Relaxed structures: Ni2Al3 with Zn on 1 of 8 Ni sites and Sb on 6 of 12 Al sites

The cell and atoms relaxed within their starting symmetry. The learned potential PET-MAD chose the sites of any additives.

The crystal (Al6Ni7Sb6Zn), relaxed in r2SCAN:
20
Lattice="7.8443 -0.6313 0.2483 -1.8782 6.345 -0.1996 -2.5771 -3.1304 7.031" pbc="T T T"
Al 2.904 3.021 0.066
Ni 1.316 1.528 1.092
Sb 5.711 3.159 1.175
Ni 3.591 5.001 1.202
Sb 3.4 0.115 1.384
Al 1.361 3.828 2.227
Ni 1.264 -0.866 2.422
Ni 3.385 2.544 2.358
Sb -0.952 1.137 2.492
Al 1.621 1.332 3.535
Al 6.307 -2.051 3.708
Sb 4.329 1.501 4.579
Ni -0.01 -0.058 4.723
Ni 2.292 3.376 4.679
Sb 2.15 -1.415 4.766
Al 0.275 2.344 5.818
Zn -0.157 -2.496 5.864
Ni 2.136 0.918 5.896
Sb -2.315 -0.409 6.001
Al 5.006 -3.653 7.258
